Relaxed structures from a DFT study of AlMe3 adsorbed on bare AlN(10-10)

They can include metastable forms and reference structures, such as a clean host or a free molecule. Learned potentials proposed many of the starting structures, and made any amorphous part.

A slab (Al49C3H9N48), relaxed in r2SCAN+rVV10 with the first 48 atoms held:
109
Lattice="10.556 0 0 -4.6852 8.7729 0 0 0 30" pbc="T T F"
N 8.3 0.931 5.001
N 0.482 2.393 5
N 3.22 3.856 5
N 5.958 5.318 5
N -1.861 6.78 5
N 0.877 8.242 5
Al 1.306 0.851 5.201
Al 4.044 2.313 5.201
Al 6.782 3.775 5.202
Al -1.037 5.237 5.201
Al 1.701 6.699 5.201
Al 4.439 8.161 5.201
Al 6.656 0.716 5.763
N 3.024 0.928 5.84
Al -1.162 2.178 5.763
N 5.762 2.39 5.841
Al 1.576 3.64 5.763
N -2.057 3.853 5.841
Al 4.313 5.102 5.763
N 0.681 5.315 5.84
Al -3.505 6.564 5.763
N 3.419 6.777 5.84
Al -0.767 8.026 5.763
N -4.399 8.239 5.84
N 6.92 0.221 7.64
N -0.898 1.683 7.64
N 1.84 3.146 7.64
N 4.577 4.608 7.64
N -3.241 6.07 7.64
N -0.503 7.532 7.64
Al -0.009 0.019 7.68
Al 2.728 1.482 7.68
Al 5.466 2.944 7.681
Al -2.352 4.406 7.681
Al 0.386 5.868 7.68
Al 3.123 7.33 7.68
Al 5.277 0.003 8.512
N 1.644 0.218 8.535
Al 8.015 1.465 8.512
N 4.381 1.681 8.535
Al 0.197 2.927 8.512
N 7.119 3.143 8.536
Al 2.934 4.389 8.512
N -0.699 4.605 8.535
Al 5.673 5.851 8.512
N 2.038 6.067 8.535
Al -2.146 7.314 8.512
N 4.777 7.529 8.535
Al 1.366 0.737 10.344
N 8.294 0.959 10.33
Al 4.102 2.202 10.343
N 0.473 2.409 10.317
Al 6.848 3.654 10.346
N 3.2 3.876 10.328
Al -0.977 5.124 10.335
N 5.952 5.333 10.323
Al 1.763 6.577 10.346
N -1.872 6.8 10.322
Al 4.498 8.051 10.345
N 0.869 8.256 10.322
Al 6.638 0.749 11.177
N 3.011 0.955 11.213
Al -1.159 2.213 11.205
N 5.748 2.412 11.211
Al 1.544 3.659 11.201
N -2.056 3.881 11.218
Al 4.295 5.136 11.174
N 0.656 5.331 11.219
Al -3.528 6.604 11.173
N 3.407 6.801 11.212
Al -0.786 8.067 11.172
N -4.415 8.266 11.216
N 6.928 0.19 13.018
N -0.874 1.683 13.032
N 1.827 3.127 13.021
N 4.599 4.582 13.011
N -3.222 6.045 13.015
N -0.49 7.503 13.011
Al 0 -0.001 13.092
Al 2.74 1.462 13.083
Al 5.486 2.905 13.086
Al 8.209 4.362 13.053
Al 0.416 5.837 13.057
Al 3.143 7.291 13.089
Al 7.964 1.571 13.645
Al 2.878 4.487 13.637
Al -2.213 7.446 13.637
Al 5.211 0.117 13.665
Al 5.613 5.968 13.657
N 1.651 0.209 13.845
N 7.137 3.115 13.828
N 2.052 6.029 13.83
N 4.387 1.663 13.851
Al 0.19 2.948 13.925
N -0.707 4.61 13.904
N 4.787 7.511 13.852
H 1.264 2.012 15.807
Al -0.737 4.662 15.789
C 0.385 2.657 15.952
H 1.251 6.314 16.265
H -0.312 7.116 16.322
H -0.378 2.004 16.385
H 7.642 3.355 16.477
H 7.442 5.086 16.61
C 0.218 6.186 16.59
H 0.726 3.317 16.767
C 8.163 4.269 16.761
H 0.189 6.153 17.684
H -2.199 4.245 17.838

A slab (Al49C3H9N48), relaxed in r2SCAN+rVV10 with the first 48 atoms held:
109
Lattice="10.556 0 0 -4.6852 8.7729 0 0 0 30" pbc="T T F"
N 8.3 0.931 5.001
N 0.482 2.393 5
N 3.22 3.856 5
N 5.958 5.318 5
N -1.861 6.78 5
N 0.877 8.242 5
Al 1.306 0.851 5.201
Al 4.044 2.313 5.201
Al 6.782 3.775 5.202
Al -1.037 5.237 5.201
Al 1.701 6.699 5.201
Al 4.439 8.161 5.201
Al 6.656 0.716 5.763
N 3.024 0.928 5.84
Al -1.162 2.178 5.763
N 5.762 2.39 5.841
Al 1.576 3.64 5.763
N -2.057 3.853 5.841
Al 4.313 5.102 5.763
N 0.681 5.315 5.84
Al -3.505 6.564 5.763
N 3.419 6.777 5.84
Al -0.767 8.026 5.763
N -4.399 8.239 5.84
N 6.92 0.221 7.64
N -0.898 1.683 7.64
N 1.84 3.146 7.64
N 4.577 4.608 7.64
N -3.241 6.07 7.64
N -0.503 7.532 7.64
Al -0.009 0.019 7.68
Al 2.728 1.482 7.68
Al 5.466 2.944 7.681
Al -2.352 4.406 7.681
Al 0.386 5.868 7.68
Al 3.123 7.33 7.68
Al 5.277 0.003 8.512
N 1.644 0.218 8.535
Al 8.015 1.465 8.512
N 4.381 1.681 8.535
Al 0.197 2.927 8.512
N 7.119 3.143 8.536
Al 2.934 4.389 8.512
N -0.699 4.605 8.535
Al 5.673 5.851 8.512
N 2.038 6.067 8.535
Al -2.146 7.314 8.512
N 4.777 7.529 8.535
Al 1.367 0.738 10.344
N 8.294 0.959 10.328
Al 4.102 2.202 10.345
N 0.474 2.41 10.317
Al 6.848 3.655 10.346
N 3.2 3.876 10.33
Al -0.976 5.125 10.335
N 5.95 5.332 10.322
Al 1.764 6.577 10.345
N -1.872 6.8 10.322
Al 4.499 8.051 10.343
N 0.868 8.256 10.322
Al 6.638 0.75 11.174
N 3.01 0.956 11.217
Al -1.16 2.215 11.201
N 5.748 2.413 11.213
Al 1.544 3.657 11.206
N -2.056 3.882 11.219
Al 4.295 5.135 11.177
N 0.658 5.33 11.217
Al 7.028 6.602 11.173
N 3.408 6.8 11.21
Al -0.788 8.068 11.173
N -4.414 8.264 11.213
N 6.929 0.189 13.012
N -0.875 1.683 13.022
N 1.826 3.125 13.033
N 4.599 4.583 13.019
N -3.225 6.043 13.011
N -0.493 7.503 13.015
Al 2.74 1.462 13.093
Al 5.488 2.906 13.089
Al 8.212 4.364 13.056
Al 0.42 5.839 13.052
Al 3.144 7.292 13.086
Al -4.685 8.771 13.083
Al 7.966 1.567 13.638
Al 2.875 4.491 13.645
Al -2.219 7.443 13.638
Al 5.213 0.117 13.658
Al 5.615 5.97 13.666
N 1.647 0.206 13.847
N 7.143 3.111 13.83
N 2.051 6.037 13.828
N 4.391 1.662 13.853
Al 0.183 2.946 13.925
N -0.698 4.615 13.902
N 4.788 7.514 13.851
H 0.368 1.535 15.806
Al -0.726 4.673 15.786
C 0.312 2.624 15.952
H 7.348 3.949 16.261
H -3 5.695 16.3
H 1.274 2.899 16.393
H 1.574 5.748 16.48
C -2.526 4.738 16.58
H 0.251 6.884 16.595
H -0.433 2.7 16.761
C 0.523 5.83 16.756
H -2.487 4.756 17.674
H 0.427 5.665 17.835

A slab (Al49C3H9N48), relaxed in r2SCAN+rVV10 with the first 48 atoms held:
109
Lattice="10.556 0 0 -4.6852 8.7729 0 0 0 30" pbc="T T F"
N 8.3 0.931 5.001
N 0.482 2.393 5
N 3.22 3.856 5
N 5.958 5.318 5
N -1.861 6.78 5
N 0.877 8.242 5
Al 1.306 0.851 5.201
Al 4.044 2.313 5.201
Al 6.782 3.775 5.202
Al -1.037 5.237 5.201
Al 1.701 6.699 5.201
Al 4.439 8.161 5.201
Al 6.656 0.716 5.763
N 3.024 0.928 5.84
Al -1.162 2.178 5.763
N 5.762 2.39 5.841
Al 1.576 3.64 5.763
N -2.057 3.853 5.841
Al 4.313 5.102 5.763
N 0.681 5.315 5.84
Al -3.505 6.564 5.763
N 3.419 6.777 5.84
Al -0.767 8.026 5.763
N -4.399 8.239 5.84
N 6.92 0.221 7.64
N -0.898 1.683 7.64
N 1.84 3.146 7.64
N 4.577 4.608 7.64
N -3.241 6.07 7.64
N -0.503 7.532 7.64
Al -0.009 0.019 7.68
Al 2.728 1.482 7.68
Al 5.466 2.944 7.681
Al -2.352 4.406 7.681
Al 0.386 5.868 7.68
Al 3.123 7.33 7.68
Al 5.277 0.003 8.512
N 1.644 0.218 8.535
Al 8.015 1.465 8.512
N 4.381 1.681 8.535
Al 0.197 2.927 8.512
N 7.119 3.143 8.536
Al 2.934 4.389 8.512
N -0.699 4.605 8.535
Al 5.673 5.851 8.512
N 2.038 6.067 8.535
Al -2.146 7.314 8.512
N 4.777 7.529 8.535
N 8.296 0.948 10.322
Al 4.095 2.208 10.33
N 0.482 2.414 10.317
Al 6.843 3.666 10.336
N 3.21 3.879 10.314
Al -0.977 5.126 10.342
N 5.933 5.33 10.333
Al 1.766 6.581 10.344
N -1.885 6.799 10.336
Al 4.51 8.04 10.349
N 0.863 8.256 10.319
Al 1.374 0.735 10.353
Al 6.644 0.733 11.163
N 3.034 0.957 11.241
Al -1.17 2.213 11.167
N 5.743 2.397 11.195
Al 1.565 3.691 11.183
N -2.069 3.877 11.207
Al 4.273 5.139 11.22
N 0.66 5.351 11.212
Al 7.012 6.584 11.208
N 3.403 6.81 11.212
Al -0.784 8.053 11.178
N -4.402 8.263 11.224
N 6.918 0.192 13.007
N -0.864 1.648 13.002
Al 5.518 2.958 12.989
N 1.846 3.127 12.975
N 4.549 4.572 13.03
N -0.495 7.54 13.033
Al 2.718 1.471 13.078
Al -2.324 4.375 13.079
Al 0.421 5.844 13.09
N 7.299 6.034 13.056
Al 3.145 7.268 13.091
Al 5.886 8.737 13.103
Al 7.983 1.546 13.623
Al 0.142 3.047 13.627
Al 5.231 0.119 13.675
Al -2.219 7.418 13.666
N 7.151 3.08 13.788
N -0.685 4.592 13.846
Al 5.581 5.913 13.812
N 1.672 0.207 13.876
Al 2.841 4.445 13.878
N 2.044 6.055 13.857
N 4.783 7.507 13.861
N 4.422 1.735 13.961
H 6.309 4.489 15.255
Al 4.401 2.707 15.644
H 1.728 4.31 15.678
H 1.897 2.562 15.84
C 2.463 3.504 15.83
H 4.742 5.348 15.794
C 5.413 4.475 15.9
H 2.759 3.713 16.868
H 5.822 4.589 16.911
H 3.857 0.618 17.039
H 5.597 0.885 17.014
C 4.628 1.396 17.085
H 4.589 1.824 18.091

A slab (Al49C3H9N48), relaxed in r2SCAN+rVV10 with the first 48 atoms held:
109
Lattice="10.556 0 0 -4.6852 8.7729 0 0 0 30" pbc="T T F"
N 8.3 0.931 5.001
N 0.482 2.393 5
N 3.22 3.856 5
N 5.958 5.318 5
N -1.861 6.78 5
N 0.877 8.242 5
Al 1.306 0.851 5.201
Al 4.044 2.313 5.201
Al 6.782 3.775 5.202
Al -1.037 5.237 5.201
Al 1.701 6.699 5.201
Al 4.439 8.161 5.201
Al 6.656 0.716 5.763
N 3.024 0.928 5.84
Al -1.162 2.178 5.763
N 5.762 2.39 5.841
Al 1.576 3.64 5.763
N -2.057 3.853 5.841
Al 4.313 5.102 5.763
N 0.681 5.315 5.84
Al -3.505 6.564 5.763
N 3.419 6.777 5.84
Al -0.767 8.026 5.763
N -4.399 8.239 5.84
N 6.92 0.221 7.64
N -0.898 1.683 7.64
N 1.84 3.146 7.64
N 4.577 4.608 7.64
N -3.241 6.07 7.64
N -0.503 7.532 7.64
Al -0.009 0.019 7.68
Al 2.728 1.482 7.68
Al 5.466 2.944 7.681
Al -2.352 4.406 7.681
Al 0.386 5.868 7.68
Al 3.123 7.33 7.68
Al 5.277 0.003 8.512
N 1.644 0.218 8.535
Al 8.015 1.465 8.512
N 4.381 1.681 8.535
Al 0.197 2.927 8.512
N 7.119 3.143 8.536
Al 2.934 4.389 8.512
N -0.699 4.605 8.535
Al 5.673 5.851 8.512
N 2.038 6.067 8.535
Al -2.146 7.314 8.512
N 4.777 7.529 8.535
Al 1.356 0.73 10.318
N 8.284 0.953 10.324
Al 4.117 2.207 10.316
N 0.467 2.411 10.322
N 3.213 3.877 10.32
Al -0.992 5.126 10.346
N 5.957 5.341 10.343
Al 1.769 6.594 10.343
N -1.871 6.803 10.325
N 0.874 8.26 10.308
Al 6.829 3.649 10.373
Al 4.506 8.049 10.353
N 3.025 0.938 11.13
Al 1.541 3.706 11.142
Al 6.621 0.737 11.201
Al 9.364 2.213 11.182
N 8.474 3.878 11.24
Al 4.304 5.131 11.19
N 0.657 5.351 11.198
Al -3.499 6.604 11.218
N 3.42 6.797 11.22
Al -0.753 8.038 11.21
N -4.396 8.274 11.239
N 5.712 2.403 11.269
Al 2.742 1.483 12.854
N 6.928 0.22 12.986
N -0.882 1.666 13.029
N 1.851 3.139 12.964
N 4.591 4.549 13.05
N -0.473 7.537 13.007
Al 0.025 0.001 13.098
Al 8.195 4.375 13.125
Al 0.389 5.865 13.072
N -3.213 6.086 13.077
Al 3.146 7.327 13.089
Al 5.431 2.836 13.177
Al 0.133 3.067 13.628
Al 2.856 4.524 13.632
Al 7.945 1.568 13.667
Al 5.613 5.959 13.673
N 1.712 0.302 13.84
N 2.047 6.06 13.816
N 7.097 3.105 13.889
N -0.694 4.6 13.857
Al -2.114 7.394 13.852
N 4.808 7.519 13.86
N 4.23 1.549 13.986
Al 0.656 8.738 13.987
Al 2.903 0.79 15.266
H -1.363 6.466 15.708
C -1.747 7.481 15.928
C 1.237 8.458 15.872
H 2.318 8.661 15.931
H 1.135 7.426 16.216
H -2.727 7.362 16.406
H 2.025 2.874 16.487
H 5.463 0.346 16.618
H -1.045 7.773 16.712
C 2.377 1.879 16.791
H 1.569 1.426 17.372
H 3.212 2.054 17.476

The free adsorbate (AlC3H9), relaxed in r2SCAN+rVV10:
13
AlC3H9
Al -0.001 0.002 0.002
C 1.175 1.539 0.266
H 0.645 2.484 0.403
H 1.85 1.665 -0.588
H 1.825 1.397 1.135
C 0.762 -1.783 -0.215
H 0.292 -2.505 0.46
H 1.84 -1.826 -0.048
H 0.576 -2.161 -1.226
C -1.938 0.245 -0.05
H -2.314 0.539 0.937
H -2.227 1.054 -0.728
H -2.486 -0.65 -0.348
